Relaxed structures: F-43m AlP(110) on Fm-3m CaS(100)

3 cells of AlP(110) on 4 of CaS(100), with [001] along [001]; the film is strained by +4.0% and −1.9% in the plane and −1.0% along its normal. The learned potential PET-MAD placed the film on the substrate, for up to three pairs of terminations. DFT then relaxed up to 6 Å on each side of the interface, with the rest of the substrate held and the rest of the film rigid, and the same atoms of each slab alone.

The interface (30 Al, 28 Ca, 30 P and 28 S atoms), relaxed in r2SCAN+rVV10:
116
Lattice="4.0193 4.0193 0 -8.0386 8.0386 0 0 0 51.2" pbc="T T F"
S -2.006 2.008 6.89
S -6.026 6.027 6.89
S -2.006 6.027 6.89
S -6.026 10.046 6.89
Ca -4.016 4.017 6.971
Ca 0.003 4.017 6.971
Ca -8.035 8.036 6.971
Ca -4.016 8.036 6.971
Ca -2.007 2.009 9.73
Ca -6.027 6.028 9.73
Ca -2.007 6.028 9.73
Ca -6.027 10.047 9.73
S 0 -0.001 9.765
S -4.019 4.019 9.765
S 0 4.019 9.765
S -4.019 8.038 9.765
Ca 0 0 12.587
S -2.01 2.01 12.587
S 2.01 2.01 12.587
Ca -4.019 4.019 12.587
Ca 0 4.019 12.587
S -6.029 6.029 12.587
S -2.01 6.029 12.587
Ca -4.019 8.039 12.587
S 0 0 15.43
Ca -2.01 2.01 15.43
Ca 2.01 2.01 15.43
S -4.019 4.019 15.43
S 0 4.019 15.43
Ca -6.029 6.029 15.43
Ca -2.01 6.029 15.43
S -4.019 8.039 15.43
Ca 0 0 18.271
S -2.01 2.01 18.271
S 2.01 2.01 18.271
Ca -4.019 4.019 18.271
Ca 0 4.019 18.271
S -6.029 6.029 18.271
S -2.01 6.029 18.271
Ca -4.019 8.039 18.271
Ca -2.003 2.017 21.051
Ca 2 1.998 21.098
S 3.977 4.037 21.112
Ca -6.026 6.032 21.12
Ca -2.021 6.019 21.098
S -4.016 8.042 21.08
S 0.018 7.996 21.112
S 0.008 4.027 21.21
S -2.059 5.993 23.81
S -6.065 9.999 23.811
Ca -0.063 8.048 23.9
Ca -4.01 11.995 23.9
S -6.012 6.046 23.956
Ca -4.019 8.039 23.955
Ca 0.044 4.064 24.2
S -1.921 2.098 24.613
P 2.027 3.407 26.885
Al 1.706 5.724 26.934
P -0.612 6.044 26.885
P -3.413 8.643 26.932
Al -1.231 8.153 27.486
Al -3.902 10.826 27.486
Al 1.09 2.474 28.828
P -1.248 2.769 28.797
Al -1.543 5.107 28.828
P -3.924 5.409 28.912
Al -4.324 7.731 28.893
P -6.647 8.132 28.912
Al 1.77 5.787 30.75
P 2.066 3.42 30.799
P -0.597 6.083 30.799
Al -0.932 8.426 30.831
P -3.29 8.765 30.796
Al -3.63 11.124 30.83
Al 1.081 2.419 32.714
P -1.268 2.748 32.714
Al -1.598 5.098 32.714
P -3.947 5.428 32.714
Al -4.278 7.778 32.714
P -6.627 8.108 32.714
P 2.082 3.418 34.627
Al 1.751 5.768 34.627
P -0.598 6.098 34.627
Al -0.928 8.448 34.627
P -3.277 8.777 34.627
Al -3.608 11.127 34.627
Al 1.081 2.419 36.54
P -1.268 2.748 36.539
Al -1.598 5.098 36.54
P -3.947 5.428 36.539
Al -4.278 7.778 36.54
P -6.627 8.108 36.539
P 2.082 3.418 38.452
Al 1.751 5.768 38.453
P -0.598 6.098 38.452
Al -0.928 8.448 38.453
P -3.277 8.777 38.452
Al -3.608 11.127 38.453
Al 1.073 2.408 40.342
Al -1.607 5.088 40.342
Al -4.287 7.767 40.342
P -1.285 2.731 40.376
P -3.965 5.41 40.376
P -6.644 8.09 40.376
P 2.082 3.417 42.264
Al 1.752 5.766 42.349
P -0.597 6.097 42.264
Al -0.927 8.446 42.349
P -3.277 8.776 42.264
Al -3.607 11.125 42.349
Al 0.787 2.129 43.719
Al -1.893 4.809 43.719
Al -4.573 7.488 43.719
P -1.36 2.661 44.331
P -4.04 5.34 44.331
P -6.719 8.02 44.331

The strained slab of F-43m AlP(110) alone (30 Al and 30 P atoms), relaxed in r2SCAN+rVV10:
60
Lattice="4.0193 4.0193 0 -8.0386 8.0386 0 0 0 30.72" pbc="T T F"
P 1.992 3.332 6.602
P -0.688 6.011 6.602
P -3.367 8.69 6.602
Al 1.465 5.485 7.218
Al -1.214 8.164 7.217
Al -3.894 10.844 7.218
Al 1.086 2.425 8.587
Al -1.594 5.103 8.586
Al -4.274 7.783 8.586
P -1.263 2.755 8.675
P -3.943 5.435 8.675
P -6.622 8.114 8.675
P 2.064 3.402 10.563
Al 1.742 5.761 10.599
P -0.617 6.081 10.563
Al -0.937 8.44 10.599
P -3.296 8.76 10.563
Al -3.616 11.119 10.599
Al 1.08 2.419 12.493
P -1.269 2.749 12.493
Al -1.599 5.098 12.493
P -3.948 5.428 12.493
Al -4.279 7.778 12.493
P -6.628 8.108 12.493
P 2.081 3.418 14.406
Al 1.75 5.768 14.406
P -0.599 6.098 14.406
Al -0.929 8.448 14.406
P -3.278 8.777 14.406
Al -3.609 11.127 14.406
Al 1.08 2.419 16.319
P -1.269 2.749 16.319
Al -1.599 5.098 16.319
P -3.948 5.428 16.319
Al -4.279 7.778 16.319
P -6.628 8.108 16.319
P 2.081 3.418 18.232
Al 1.75 5.768 18.232
P -0.599 6.098 18.232
Al -0.929 8.448 18.232
P -3.278 8.777 18.232
Al -3.609 11.127 18.232
Al 1.072 2.408 20.121
Al -1.608 5.088 20.121
Al -4.287 7.768 20.121
P -1.286 2.731 20.155
P -3.966 5.41 20.155
P -6.645 8.09 20.155
P 2.081 3.417 22.044
P -0.599 6.097 22.044
P -3.278 8.777 22.044
Al 1.751 5.766 22.129
Al -0.928 8.446 22.129
Al -3.608 11.125 22.129
Al 0.785 2.129 23.498
Al -1.894 4.809 23.498
Al -4.574 7.488 23.498
P -1.361 2.661 24.111
P -4.041 5.341 24.111
P -6.72 8.02 24.111
